Relaxed structures from a DFT study of a neutral C atom on P's site in H-covered GaP(001)-2×2

They can include metastable forms and reference structures, such as a clean host or a free molecule. Learned potentials proposed many of the starting structures, and made any amorphous part.

A slab (CGa56H16P63, net moment 1 μB), relaxed in r2SCAN+rVV10 with the first 28 atoms held:
136
Lattice="10.8736 0 0 0 10.8736 0 0 0 32.5" pbc="T T F"
H 0.59 0.59 6
H 6.027 0.59 6
H 2.128 2.128 6
H 7.565 2.128 6
H 4.846 4.846 6
H 10.283 4.846 6
H 0.59 6.027 6
H 6.027 6.027 6
H 2.128 7.565 6
H 7.565 7.565 6
H 4.846 10.283 6
H 10.283 10.283 6
P 1.359 1.359 6.929
P 6.796 1.359 6.929
P 4.078 4.078 6.929
P 9.514 4.078 6.929
P 1.359 6.796 6.929
P 6.796 6.796 6.929
P 4.078 9.514 6.929
P 9.514 9.514 6.929
Ga 2.718 0 8.288
Ga 8.155 0 8.288
Ga 0 2.718 8.288
Ga 5.437 2.718 8.288
Ga 2.718 5.437 8.288
Ga 8.155 5.437 8.288
Ga 0 8.155 8.288
Ga 5.437 8.155 8.288
P 4.072 1.39 9.646
P 9.504 1.394 9.646
P 1.39 4.072 9.646
P 6.831 4.067 9.646
P 4.067 6.831 9.646
P 9.509 6.827 9.646
P 1.394 9.504 9.646
P 6.827 9.509 9.646
Ga 0.028 0.027 10.974
Ga 5.465 0.028 10.988
Ga 2.775 2.775 11.026
Ga 8.212 2.776 11.04
Ga 0.027 5.464 10.988
Ga 5.464 5.464 10.973
Ga 2.776 8.212 11.04
Ga 8.212 8.212 11.026
P 1.393 1.393 12.338
P 6.829 6.83 12.337
P 6.83 1.394 12.359
P 4.128 4.128 12.372
P 9.564 4.128 12.394
P 1.393 6.83 12.359
P 4.128 9.565 12.393
P 9.565 9.565 12.372
Ga 8.199 0.04 13.725
Ga 2.746 0.055 13.725
Ga 0.054 2.744 13.725
Ga 5.476 2.762 13.725
Ga 2.761 5.476 13.725
Ga 8.18 5.491 13.725
Ga 0.039 8.197 13.725
Ga 5.492 8.182 13.724
P 4.104 1.417 15.083
P 9.566 1.389 15.085
P 1.415 4.103 15.083
P 6.825 4.13 15.086
P 4.13 6.826 15.084
P 9.539 6.851 15.083
P 6.853 9.54 15.083
P 1.39 9.565 15.083
Ga 5.479 0.041 16.401
Ga 8.198 2.762 16.41
Ga 0.037 5.473 16.401
Ga 2.763 8.198 16.408
Ga 0.041 0.038 16.477
Ga 2.762 2.762 16.482
Ga 5.475 5.477 16.481
Ga 8.198 8.199 16.482
P 6.839 1.399 17.749
P 1.397 6.835 17.743
P 4.122 9.559 17.748
P 9.557 4.118 17.754
P 1.401 1.399 17.852
P 4.117 4.119 17.859
P 6.837 6.84 17.855
P 9.557 9.555 17.856
Ga 2.801 0.004 19.159
Ga 8.165 0.083 19.163
Ga 5.516 2.72 19.162
Ga 0.002 2.79 19.163
Ga 8.235 5.441 19.162
Ga 2.711 5.515 19.161
Ga 0.08 8.153 19.159
Ga 5.443 8.243 19.161
P 4.182 1.337 20.524
P 9.504 1.452 20.531
P 6.897 4.059 20.515
P 1.332 4.174 20.523
P 9.62 6.775 20.524
P 4.048 6.908 20.508
P 1.458 9.499 20.514
P 6.783 9.624 20.523
Ga 0.051 0.031 21.727
Ga 2.749 2.751 21.704
Ga 5.467 5.489 21.682
Ga 8.206 8.208 21.704
Ga 8.198 2.759 22.044
Ga 2.751 8.206 22.033
Ga 5.502 0.06 22.056
Ga 0.022 5.454 22.056
P 1.411 1.393 23.018
P 4.14 4.096 22.965
P 6.86 6.817 22.964
P 9.564 9.545 23.019
P 6.839 1.434 23.502
P 9.522 4.118 23.503
P 1.396 6.837 23.471
P 4.119 9.56 23.472
Ga 2.908 5.325 24.526
Ga 5.631 8.048 24.526
Ga 2.731 0.292 24.613
Ga 0.091 2.53 24.582
Ga 7.91 5.559 24.65
Ga 10.664 8.225 24.613
Ga 8.427 10.865 24.582
Ga 5.398 3.046 24.65
C 6.219 4.737 25.509
P 4.914 6.042 25.594
P 2.036 3.46 25.707
P 7.497 8.921 25.707
P 0.781 10.175 25.711
P 10.085 0.871 26.018
P 3.678 1.981 25.992
P 8.976 7.278 25.992
H 6.467 4.49 26.55
H 1.717 3.861 27.025
H 7.095 9.239 27.025
H 1.105 9.852 27.05

A slab (CGa56H16P63, net moment 1 μB), relaxed in r2SCAN+rVV10 with the first 28 atoms held:
136
Lattice="10.8736 0 0 0 10.8736 0 0 0 32.5" pbc="T T F"
H 0.59 0.59 6
H 6.027 0.59 6
H 2.128 2.128 6
H 7.565 2.128 6
H 4.846 4.846 6
H 10.283 4.846 6
H 0.59 6.027 6
H 6.027 6.027 6
H 2.128 7.565 6
H 7.565 7.565 6
H 4.846 10.283 6
H 10.283 10.283 6
P 1.359 1.359 6.929
P 6.796 1.359 6.929
P 4.078 4.078 6.929
P 9.514 4.078 6.929
P 1.359 6.796 6.929
P 6.796 6.796 6.929
P 4.078 9.514 6.929
P 9.514 9.514 6.929
Ga 2.718 0 8.288
Ga 8.155 0 8.288
Ga 0 2.718 8.288
Ga 5.437 2.718 8.288
Ga 2.718 5.437 8.288
Ga 8.155 5.437 8.288
Ga 0 8.155 8.288
Ga 5.437 8.155 8.288
P 4.072 1.39 9.646
P 9.504 1.394 9.646
P 1.39 4.072 9.646
P 6.831 4.067 9.646
P 4.068 6.831 9.646
P 9.509 6.827 9.646
P 1.394 9.504 9.646
P 6.827 9.509 9.646
Ga 0.028 0.027 10.974
Ga 5.464 0.027 10.988
Ga 2.775 2.775 11.026
Ga 8.212 2.776 11.04
Ga 0.028 5.464 10.988
Ga 5.465 5.464 10.973
Ga 2.776 8.213 11.04
Ga 8.212 8.213 11.026
P 1.393 1.393 12.338
P 6.83 6.83 12.337
P 6.83 1.393 12.359
P 4.128 4.128 12.372
P 9.565 4.128 12.394
P 1.393 6.83 12.359
P 4.128 9.565 12.394
P 9.565 9.565 12.372
Ga 8.198 0.039 13.725
Ga 2.745 0.055 13.725
Ga 0.055 2.745 13.725
Ga 5.475 2.761 13.725
Ga 2.762 5.476 13.725
Ga 8.182 5.493 13.725
Ga 0.039 8.197 13.725
Ga 5.492 8.181 13.724
P 4.103 1.415 15.085
P 9.566 1.39 15.084
P 1.416 4.104 15.083
P 6.825 4.13 15.083
P 4.131 6.825 15.085
P 9.54 6.852 15.085
P 6.852 9.54 15.083
P 1.39 9.565 15.083
Ga 5.476 0.037 16.403
Ga 8.197 2.764 16.407
Ga 0.041 5.476 16.403
Ga 2.762 8.198 16.408
Ga 0.04 0.038 16.476
Ga 2.761 2.763 16.483
Ga 5.477 5.475 16.48
Ga 8.198 8.2 16.483
P 6.836 1.4 17.745
P 9.556 4.12 17.75
P 1.401 6.837 17.747
P 4.119 9.555 17.752
P 1.399 1.4 17.852
P 4.119 4.118 17.859
P 6.838 6.837 17.855
P 9.557 9.557 17.856
Ga 2.797 0.004 19.16
Ga 8.162 0.087 19.16
Ga 5.513 2.713 19.162
Ga 10.871 2.793 19.16
Ga 8.241 5.445 19.162
Ga 2.723 5.519 19.163
Ga 0.08 8.157 19.16
Ga 5.439 8.232 19.164
P 4.178 1.331 20.528
P 9.497 1.459 20.532
P 6.899 4.057 20.507
P 1.335 4.176 20.511
P 9.625 6.778 20.528
P 4.058 6.898 20.529
P 1.453 9.503 20.518
P 6.78 9.621 20.512
Ga 0.043 0.039 21.728
Ga 2.744 2.753 21.696
Ga 5.487 5.469 21.701
Ga 8.204 8.213 21.696
Ga 8.188 2.769 22.04
Ga 2.746 8.21 22.039
Ga 5.487 0.027 22.05
Ga 0.055 5.469 22.05
P 1.401 1.405 23.016
P 4.11 4.103 22.972
P 6.853 6.846 22.972
P 9.551 9.555 23.016
P 6.832 1.41 23.483
P 9.546 4.124 23.483
P 1.414 6.837 23.487
P 4.119 9.542 23.487
Ga 2.696 0.262 24.594
Ga 0.119 2.559 24.595
Ga 5.251 2.85 24.59
Ga 3.052 5.449 24.592
Ga 8.107 5.706 24.59
Ga 5.508 7.904 24.592
Ga 10.695 8.26 24.594
Ga 8.397 10.838 24.595
C 4.764 6.193 25.307
P 6.041 4.915 25.595
P 2.071 3.522 25.715
P 7.434 8.885 25.715
P 0.766 10.19 25.707
P 10.072 0.884 26.012
P 3.611 1.924 26.017
P 9.033 7.345 26.017
H 1.721 3.835 27.05
H 6.149 4.807 27.004
H 7.121 9.235 27.05
H 1.1 9.857 27.04

A slab (CGa56H16P63), relaxed in r2SCAN+rVV10 with the first 28 atoms held:
136
Lattice="10.8736 0 0 0 10.8736 0 0 0 32.5" pbc="T T F"
H 0.59 0.59 6
H 6.027 0.59 6
H 2.128 2.128 6
H 7.565 2.128 6
H 4.846 4.846 6
H 10.283 4.846 6
H 0.59 6.027 6
H 6.027 6.027 6
H 2.128 7.565 6
H 7.565 7.565 6
H 4.846 10.283 6
H 10.283 10.283 6
P 1.359 1.359 6.929
P 6.796 1.359 6.929
P 4.078 4.078 6.929
P 9.514 4.078 6.929
P 1.359 6.796 6.929
P 6.796 6.796 6.929
P 4.078 9.514 6.929
P 9.514 9.514 6.929
Ga 2.718 0 8.288
Ga 8.155 0 8.288
Ga 0 2.718 8.288
Ga 5.437 2.718 8.288
Ga 2.718 5.437 8.288
Ga 8.155 5.437 8.288
Ga 0 8.155 8.288
Ga 5.437 8.155 8.288
P 4.072 1.39 9.646
P 9.505 1.393 9.646
P 1.39 4.072 9.646
P 6.83 4.068 9.646
P 4.068 6.83 9.646
P 9.508 6.827 9.646
P 1.393 9.505 9.645
P 6.827 9.509 9.645
Ga 0.027 0.026 10.976
Ga 5.464 0.027 10.987
Ga 2.776 2.776 11.028
Ga 8.211 2.774 11.038
Ga 0.027 5.464 10.987
Ga 5.462 5.462 10.977
Ga 2.774 8.211 11.038
Ga 8.211 8.211 11.027
P 1.393 1.393 12.338
P 6.828 6.828 12.338
P 6.83 1.392 12.357
P 4.127 4.127 12.38
P 9.564 4.127 12.39
P 1.392 6.83 12.357
P 4.127 9.564 12.39
P 9.564 9.564 12.375
Ga 8.195 0.04 13.727
Ga 2.746 0.054 13.723
Ga 0.053 2.746 13.723
Ga 5.478 2.755 13.73
Ga 2.756 5.479 13.73
Ga 8.181 5.488 13.723
Ga 0.039 8.195 13.727
Ga 5.488 8.18 13.723
P 4.105 1.408 15.087
P 9.565 1.392 15.083
P 1.408 4.105 15.085
P 6.831 4.125 15.085
P 4.125 6.831 15.088
P 9.538 6.847 15.083
P 6.847 9.538 15.081
P 1.392 9.566 15.081
Ga 5.473 0.026 16.414
Ga 8.206 2.764 16.42
Ga 0.029 5.471 16.414
Ga 2.762 8.209 16.42
Ga 0.043 0.041 16.47
Ga 2.764 2.766 16.476
Ga 5.471 5.469 16.47
Ga 8.192 8.194 16.475
P 6.836 1.396 17.743
P 1.397 6.837 17.743
P 1.404 1.403 17.841
P 9.555 4.118 17.783
P 6.83 6.83 17.841
P 4.118 9.555 17.784
P 9.555 9.555 17.838
P 4.118 4.118 17.852
Ga 8.165 0.076 19.146
Ga 0.07 8.159 19.146
Ga 2.804 0.045 19.178
Ga 5.515 2.711 19.159
Ga 0.038 2.797 19.176
Ga 8.197 5.438 19.176
Ga 2.72 5.524 19.159
Ga 5.432 8.191 19.177
P 9.507 1.456 20.506
P 6.84 4.072 20.536
P 1.395 4.163 20.536
P 9.602 6.78 20.506
P 1.453 9.508 20.49
P 6.783 9.6 20.49
P 4.16 1.396 20.558
P 4.074 6.84 20.558
Ga 0.069 0.06 21.7
Ga 8.165 8.174 21.701
Ga 2.943 2.965 21.867
Ga 5.291 5.269 21.866
Ga 5.492 0.037 21.979
Ga 8.178 2.765 21.98
Ga 0.057 5.471 21.98
Ga 2.744 8.198 21.98
P 1.45 1.458 22.951
C 4.118 4.117 22.981
P 6.784 6.777 22.951
P 9.554 9.554 22.977
P 6.808 1.428 23.419
P 9.554 4.118 23.433
P 1.427 6.807 23.419
P 4.118 9.555 23.429
Ga 5.122 2.967 24.273
Ga 3.114 5.269 24.275
Ga 2.709 0.286 24.52
Ga 0.113 2.537 24.528
Ga 8.122 5.699 24.528
Ga 5.527 7.951 24.52
Ga 10.712 8.242 24.534
Ga 8.398 10.868 24.534
P 2.076 3.487 25.632
P 6.159 4.748 25.631
P 7.47 8.904 25.683
P 0.765 10.206 25.683
P 3.648 1.973 25.922
P 4.588 6.262 25.923
P 10.079 0.879 25.995
P 9.03 7.357 25.995
H 1.791 3.916 26.949
H 6.445 4.319 26.949
H 7.132 9.24 27.015
H 1.103 9.87 27.015

A slab (CGa56H16P63), relaxed in r2SCAN+rVV10 with the first 28 atoms held:
136
Lattice="10.8736 0 0 0 10.8736 0 0 0 32.5" pbc="T T F"
H 0.59 0.59 6
H 6.027 0.59 6
H 2.128 2.128 6
H 7.565 2.128 6
H 4.846 4.846 6
H 10.283 4.846 6
H 0.59 6.027 6
H 6.027 6.027 6
H 2.128 7.565 6
H 7.565 7.565 6
H 4.846 10.283 6
H 10.283 10.283 6
P 1.359 1.359 6.929
P 6.796 1.359 6.929
P 4.078 4.078 6.929
P 9.514 4.078 6.929
P 1.359 6.796 6.929
P 6.796 6.796 6.929
P 4.078 9.514 6.929
P 9.514 9.514 6.929
Ga 2.718 0 8.288
Ga 8.155 0 8.288
Ga 0 2.718 8.288
Ga 5.437 2.718 8.288
Ga 2.718 5.437 8.288
Ga 8.155 5.437 8.288
Ga 0 8.155 8.288
Ga 5.437 8.155 8.288
P 4.073 1.389 9.646
P 9.504 1.394 9.646
P 1.389 4.073 9.645
P 6.83 4.067 9.646
P 4.068 6.83 9.646
P 9.509 6.826 9.646
P 1.394 9.504 9.645
P 6.826 9.51 9.646
Ga 0.026 0.026 10.974
Ga 5.465 0.028 10.991
Ga 2.774 2.774 11.026
Ga 8.21 2.773 11.041
Ga 0.027 5.464 10.99
Ga 5.463 5.463 10.974
Ga 2.774 8.211 11.04
Ga 8.211 8.211 11.025
P 1.392 1.392 12.336
P 6.829 6.829 12.336
P 6.829 1.392 12.365
P 4.127 4.127 12.371
P 9.563 4.126 12.392
P 1.392 6.829 12.361
P 4.127 9.564 12.392
P 9.564 9.563 12.371
Ga 8.199 0.035 13.73
Ga 2.745 0.055 13.724
Ga 0.052 2.742 13.723
Ga 5.472 2.762 13.73
Ga 2.761 5.474 13.727
Ga 8.18 5.49 13.724
Ga 0.036 8.197 13.727
Ga 5.491 8.181 13.724
P 4.098 1.415 15.087
P 9.569 1.387 15.087
P 1.413 4.099 15.081
P 6.824 4.132 15.085
P 4.13 6.826 15.084
P 9.536 6.85 15.084
P 6.851 9.535 15.085
P 1.389 9.567 15.082
Ga 5.478 0.04 16.401
Ga 8.194 2.758 16.407
Ga 0.036 5.471 16.399
Ga 2.762 8.201 16.405
Ga 0.046 0.039 16.483
Ga 2.751 2.759 16.489
Ga 5.477 5.481 16.484
Ga 8.194 8.191 16.489
P 6.835 1.398 17.745
P 9.554 4.115 17.748
P 1.398 6.835 17.736
P 4.119 9.558 17.748
P 4.118 4.118 17.85
P 9.555 9.556 17.85
P 1.398 1.398 17.874
P 6.835 6.835 17.874
Ga 2.721 5.519 19.147
Ga 0.076 8.153 19.147
Ga 2.823 0.01 19.177
Ga 8.164 0.08 19.16
Ga 5.508 2.718 19.16
Ga 10.849 2.789 19.177
Ga 8.233 5.417 19.174
Ga 5.439 8.255 19.174
P 6.905 4.019 20.53
P 1.342 4.176 20.5
P 9.614 6.776 20.513
P 4.057 6.896 20.513
P 1.456 9.496 20.5
P 6.767 9.652 20.53
P 4.219 1.326 20.55
P 9.452 1.473 20.55
Ga 0.028 0.038 21.674
Ga 2.77 2.761 21.675
Ga 5.486 5.459 21.671
Ga 8.186 8.213 21.672
Ga 0.035 5.454 22.014
Ga 2.763 8.218 22.014
Ga 5.666 0.196 22.155
Ga 8.006 2.603 22.155
P 1.398 1.399 22.962
P 4.173 4.067 22.968
P 6.835 6.836 22.965
P 9.498 9.605 22.968
C 6.836 1.399 23.368
P 9.518 4.097 23.439
P 4.153 9.575 23.439
P 1.399 6.836 23.466
Ga 8.199 0.185 24.325
Ga 5.474 2.615 24.326
Ga 2.693 0.244 24.529
Ga 0.106 2.555 24.529
Ga 3.024 5.371 24.531
Ga 8.143 5.714 24.543
Ga 5.529 7.96 24.543
Ga 10.648 8.303 24.531
P 6.235 4.666 25.627
P 7.436 9.006 25.627
P 2.129 3.41 25.675
P 0.67 10.262 25.676
P 9.955 0.919 25.907
P 3.718 1.88 25.904
P 4.699 6.231 25.996
P 8.973 7.441 25.996
H 1.846 3.741 27.021
H 6.594 4.335 26.956
H 7.079 9.339 26.956
H 0.957 9.932 27.021

A slab (CGa56H16P63), relaxed in r2SCAN+rVV10 with the first 28 atoms held:
136
Lattice="10.8736 0 0 0 10.8736 0 0 0 32.5" pbc="T T F"
H 0.59 0.59 6
H 6.027 0.59 6
H 2.128 2.128 6
H 7.565 2.128 6
H 4.846 4.846 6
H 10.283 4.846 6
H 0.59 6.027 6
H 6.027 6.027 6
H 2.128 7.565 6
H 7.565 7.565 6
H 4.846 10.283 6
H 10.283 10.283 6
P 1.359 1.359 6.929
P 6.796 1.359 6.929
P 4.078 4.078 6.929
P 9.514 4.078 6.929
P 1.359 6.796 6.929
P 6.796 6.796 6.929
P 4.078 9.514 6.929
P 9.514 9.514 6.929
Ga 2.718 0 8.288
Ga 8.155 0 8.288
Ga 0 2.718 8.288
Ga 5.437 2.718 8.288
Ga 2.718 5.437 8.288
Ga 8.155 5.437 8.288
Ga 0 8.155 8.288
Ga 5.437 8.155 8.288
P 4.073 1.389 9.645
P 9.506 1.393 9.645
P 1.389 4.073 9.644
P 6.829 4.069 9.65
P 4.068 6.83 9.645
P 9.509 6.825 9.645
P 1.393 9.506 9.647
P 6.826 9.51 9.644
Ga 0.025 0.026 10.979
Ga 5.464 0.026 10.989
Ga 2.772 2.773 11.024
Ga 8.211 2.77 11.043
Ga 0.025 5.461 10.989
Ga 5.459 5.465 10.981
Ga 2.772 8.208 11.041
Ga 8.207 8.208 11.024
P 1.392 1.393 12.338
P 6.826 6.833 12.342
P 6.829 1.386 12.362
P 4.12 4.126 12.375
P 9.566 4.123 12.394
P 1.389 6.825 12.358
P 4.128 9.563 12.391
P 9.559 9.56 12.37
Ga 8.192 0.026 13.734
Ga 2.746 0.055 13.723
Ga 0.06 2.744 13.734
Ga 5.475 2.76 13.723
Ga 2.748 5.47 13.735
Ga 8.176 5.484 13.723
Ga 0.031 8.19 13.723
Ga 5.49 8.188 13.735
P 4.105 1.415 15.081
P 9.564 1.385 15.078
P 1.409 4.101 15.11
P 6.823 4.125 15.08
P 4.126 6.823 15.079
P 9.533 6.844 15.081
P 6.848 9.539 15.11
P 1.387 9.562 15.069
Ga 5.48 0.066 16.426
Ga 8.198 2.754 16.409
Ga 0.004 5.465 16.426
Ga 2.755 8.197 16.397
Ga 0.039 0.031 16.463
Ga 2.79 2.766 16.5
Ga 5.469 5.475 16.478
Ga 8.185 8.162 16.5
P 1.396 6.83 17.733
P 4.119 9.552 17.737
P 1.402 1.397 17.831
P 6.821 1.449 17.777
P 9.499 4.127 17.781
P 9.551 9.546 17.835
P 4.165 4.106 17.883
P 6.842 6.783 17.879
Ga 2.82 0.026 19.135
Ga 8.159 0.088 19.119
Ga 10.862 2.788 19.119
Ga 2.742 5.517 19.128
Ga 0.05 8.126 19.135
Ga 5.432 8.204 19.129
Ga 5.703 2.9 19.307
Ga 8.047 5.247 19.307
P 4.221 1.387 20.47
P 9.457 1.491 20.486
C 6.875 4.073 20.469
P 1.341 4.172 20.47
P 9.561 6.727 20.47
P 4.117 6.831 20.513
P 1.453 9.495 20.465
P 6.776 9.607 20.47
Ga 5.664 5.284 21.51
Ga 0.022 0.052 21.644
Ga 2.767 2.764 21.659
Ga 7.993 2.956 21.745
Ga 8.184 8.182 21.659
Ga 5.477 0.045 21.967
Ga 0.03 5.472 21.967
Ga 2.768 8.182 21.957
P 1.393 1.4 22.935
P 4.16 4.13 22.907
P 6.818 6.789 22.906
P 9.549 9.555 22.936
P 6.835 1.459 23.348
P 9.489 4.114 23.348
P 1.394 6.841 23.41
P 4.108 9.554 23.41
Ga 8.397 0.018 24.461
Ga 2.681 0.264 24.514
Ga 0.058 2.553 24.461
Ga 5.244 2.816 24.497
Ga 3.003 5.422 24.472
Ga 8.133 5.707 24.497
Ga 5.528 7.948 24.472
Ga 10.687 8.268 24.515
P 2.017 3.496 25.601
P 6.195 4.755 25.649
P 7.454 8.933 25.602
P 0.736 10.214 25.655
P 10.048 0.901 25.939
P 3.569 1.938 25.955
P 4.636 6.313 25.959
P 9.011 7.38 25.956
H 1.682 3.866 26.926
H 7.085 9.269 26.926
H 6.529 4.422 26.983
H 1.064 9.887 26.992

A slab (CGa56H16P63), relaxed in r2SCAN+rVV10 with the first 28 atoms held:
136
Lattice="10.8736 0 0 0 10.8736 0 0 0 32.5" pbc="T T F"
H 0.59 0.59 6
H 6.027 0.59 6
H 2.128 2.128 6
H 7.565 2.128 6
H 4.846 4.846 6
H 10.283 4.846 6
H 0.59 6.027 6
H 6.027 6.027 6
H 2.128 7.565 6
H 7.565 7.565 6
H 4.846 10.283 6
H 10.283 10.283 6
P 1.359 1.359 6.929
P 6.796 1.359 6.929
P 4.078 4.078 6.929
P 9.514 4.078 6.929
P 1.359 6.796 6.929
P 6.796 6.796 6.929
P 4.078 9.514 6.929
P 9.514 9.514 6.929
Ga 2.718 0 8.288
Ga 8.155 0 8.288
Ga 0 2.718 8.288
Ga 5.437 2.718 8.288
Ga 2.718 5.437 8.288
Ga 8.155 5.437 8.288
Ga 0 8.155 8.288
Ga 5.437 8.155 8.288
P 4.073 1.389 9.644
P 9.506 1.393 9.647
P 1.389 4.073 9.644
P 6.83 4.068 9.645
P 4.069 6.829 9.65
P 9.51 6.826 9.644
P 1.393 9.506 9.645
P 6.825 9.509 9.644
Ga 0.026 0.024 10.978
Ga 5.461 0.024 10.989
Ga 2.773 2.773 11.024
Ga 8.208 2.773 11.041
Ga 0.026 5.463 10.989
Ga 5.465 5.459 10.981
Ga 2.769 8.211 11.043
Ga 8.207 8.207 11.024
P 1.393 1.392 12.338
P 6.832 6.826 12.342
P 6.825 1.389 12.358
P 4.126 4.12 12.374
P 9.563 4.127 12.391
P 1.386 6.829 12.361
P 4.123 9.566 12.394
P 9.56 9.559 12.37
Ga 8.191 0.032 13.723
Ga 2.744 0.06 13.733
Ga 0.054 2.745 13.722
Ga 5.469 2.747 13.735
Ga 2.761 5.476 13.723
Ga 8.189 5.49 13.734
Ga 0.026 8.192 13.734
Ga 5.483 8.175 13.723
P 4.101 1.409 15.111
P 9.562 1.387 15.072
P 1.415 4.104 15.078
P 6.823 4.126 15.077
P 4.125 6.823 15.083
P 9.539 6.848 15.111
P 6.844 9.533 15.078
P 1.385 9.563 15.076
Ga 5.467 0.003 16.426
Ga 8.195 2.757 16.397
Ga 0.067 5.477 16.426
Ga 2.752 8.2 16.41
Ga 0.033 0.037 16.463
Ga 2.764 2.791 16.499
Ga 5.476 5.467 16.478
Ga 8.161 8.187 16.499
P 6.829 1.396 17.732
P 9.552 4.119 17.737
P 1.397 1.401 17.831
P 1.448 6.82 17.777
P 4.128 9.5 17.781
P 9.547 9.551 17.835
P 4.106 4.164 17.882
P 6.784 6.842 17.878
Ga 8.133 0.056 19.134
Ga 5.511 2.736 19.129
Ga 0.019 2.813 19.134
Ga 8.211 5.439 19.129
Ga 0.082 8.151 19.119
Ga 2.795 10.868 19.119
Ga 2.903 5.705 19.306
Ga 5.244 8.044 19.306
P 4.174 1.34 20.488
P 9.493 1.455 20.481
P 6.828 4.119 20.496
P 1.389 4.218 20.453
P 9.608 6.774 20.488
C 4.072 6.876 20.478
P 1.49 9.458 20.469
P 6.73 9.559 20.453
Ga 5.292 5.655 21.507
Ga 0.063 0.011 21.643
Ga 2.753 2.778 21.661
Ga 2.942 8.008 21.738
Ga 8.171 8.196 21.661
Ga 5.494 0.009 21.967
Ga 8.161 2.789 21.956
Ga 0.066 5.454 21.967
P 1.398 1.393 22.934
P 4.131 4.158 22.909
P 6.79 6.818 22.908
P 9.556 9.55 22.935
P 1.458 6.837 23.348
P 4.111 9.491 23.348
P 6.844 1.393 23.408
P 9.555 4.105 23.409
Ga 2.71 0.217 24.461
Ga 0.106 2.522 24.514
Ga 5.266 2.84 24.471
Ga 2.977 5.406 24.502
Ga 8.109 5.684 24.47
Ga 5.544 7.974 24.502
Ga 10.734 8.239 24.461
Ga 8.428 10.844 24.514
P 2.054 3.454 25.642
P 6.192 4.758 25.65
P 7.496 8.896 25.642
P 0.777 10.172 25.634
P 3.619 1.894 25.908
P 9.055 7.33 25.908
P 10.094 0.856 25.969
P 4.637 6.313 25.962
H 1.727 3.766 26.982
H 6.541 4.411 26.976
H 7.185 9.224 26.983
H 1.126 9.826 26.961

A slab (CGa56H16P63), relaxed in r2SCAN+rVV10 with the first 28 atoms held:
136
Lattice="10.8736 0 0 0 10.8736 0 0 0 32.5" pbc="T T F"
H 0.59 0.59 6
H 6.027 0.59 6
H 2.128 2.128 6
H 7.565 2.128 6
H 4.846 4.846 6
H 10.283 4.846 6
H 0.59 6.027 6
H 6.027 6.027 6
H 2.128 7.565 6
H 7.565 7.565 6
H 4.846 10.283 6
H 10.283 10.283 6
P 1.359 1.359 6.929
P 6.796 1.359 6.929
P 4.078 4.078 6.929
P 9.514 4.078 6.929
P 1.359 6.796 6.929
P 6.796 6.796 6.929
P 4.078 9.514 6.929
P 9.514 9.514 6.929
Ga 2.718 0 8.288
Ga 8.155 0 8.288
Ga 0 2.718 8.288
Ga 5.437 2.718 8.288
Ga 2.718 5.437 8.288
Ga 8.155 5.437 8.288
Ga 0 8.155 8.288
Ga 5.437 8.155 8.288
P 4.075 1.384 9.646
P 9.507 1.394 9.644
P 1.384 4.075 9.646
P 6.833 4.068 9.646
P 4.068 6.833 9.646
P 9.51 6.823 9.644
P 1.394 9.507 9.644
P 6.823 9.51 9.644
Ga 0.027 0.027 10.975
Ga 5.458 0.015 10.999
Ga 2.772 2.772 11.021
Ga 8.214 2.772 11.045
Ga 0.016 5.458 10.999
Ga 5.457 5.457 10.974
Ga 2.772 8.215 11.045
Ga 8.202 8.202 11.022
P 1.393 1.393 12.335
P 6.821 6.821 12.335
P 6.827 1.389 12.353
P 4.123 4.123 12.367
P 9.559 4.123 12.416
P 1.389 6.827 12.353
P 4.123 9.559 12.416
P 9.559 9.559 12.357
Ga 8.194 0.03 13.712
Ga 2.747 0.078 13.744
Ga 0.078 2.746 13.744
Ga 5.472 2.75 13.725
Ga 2.751 5.473 13.725
Ga 8.145 5.477 13.744
Ga 5.477 8.144 13.744
Ga 0.029 8.193 13.712
P 9.562 1.385 15.067
P 4.088 1.458 15.11
P 1.458 4.087 15.108
P 6.77 4.133 15.109
P 4.133 6.77 15.111
P 9.532 6.844 15.067
P 6.844 9.532 15.065
P 1.385 9.562 15.065
Ga 5.471 0.047 16.368
Ga 8.174 2.752 16.373
Ga 0.049 5.47 16.368
Ga 2.751 8.175 16.373
Ga 0.055 0.053 16.453
Ga 8.168 8.169 16.457
Ga 2.938 2.94 16.622
Ga 5.284 5.282 16.619
P 6.777 1.444 17.723
P 9.549 4.112 17.71
P 1.444 6.777 17.723
P 4.112 9.549 17.709
P 1.439 1.44 17.794
C 4.112 4.112 17.798
P 6.782 6.782 17.795
P 9.549 9.549 17.814
Ga 5.308 2.91 18.914
Ga 2.914 5.313 18.914
Ga 2.792 0.018 19.101
Ga 8.128 0.1 19.091
Ga 0.012 2.786 19.102
Ga 8.211 5.437 19.102
Ga 0.094 8.122 19.091
Ga 5.431 8.204 19.102
P 4.182 1.389 20.413
P 6.832 4.043 20.398
P 1.391 4.179 20.398
P 4.04 6.833 20.413
P 1.451 9.491 20.443
P 6.772 9.605 20.444
P 9.488 1.453 20.459
P 9.608 6.77 20.459
Ga 0.035 0.027 21.636
Ga 2.745 2.754 21.629
Ga 5.478 5.469 21.628
Ga 8.187 8.196 21.636
Ga 5.475 0.057 21.918
Ga 8.147 2.768 21.919
Ga 0.077 5.455 21.919
Ga 2.749 8.167 21.918
P 1.391 1.392 22.927
P 4.112 4.111 22.93
P 6.831 6.831 22.927
P 9.549 9.548 22.935
P 6.826 1.397 23.392
P 9.548 4.112 23.36
P 1.398 6.825 23.392
P 4.112 9.549 23.361
Ga 2.689 0.246 24.492
Ga 0.09 2.535 24.491
Ga 5.249 2.82 24.505
Ga 2.976 5.405 24.505
Ga 8.134 5.69 24.491
Ga 5.535 7.979 24.492
Ga 10.692 8.251 24.504
Ga 8.406 10.847 24.503
P 2.025 3.473 25.629
P 6.2 4.751 25.63
P 7.467 8.913 25.631
P 0.758 10.185 25.632
P 10.068 0.877 25.94
P 3.588 1.907 25.938
P 4.636 6.317 25.938
P 9.03 7.347 25.94
H 1.685 3.803 26.962
H 6.542 4.422 26.962
H 7.129 9.247 26.964
H 1.096 9.852 26.964
